Relaxed crystal structures

Hf4C3 (R-3m), relaxed in PBEsol:
{"group": "R-3m", "cell": {"a": 3.266, "c": 31.581}, "sites": [["Hf", "6c", 0, 0, 0.1228], ["Hf", "6c", 0, 0, 0.2926], ["C", "3a", 0, 0, 0], ["C", "6c", 0, 0, 0.419]]}
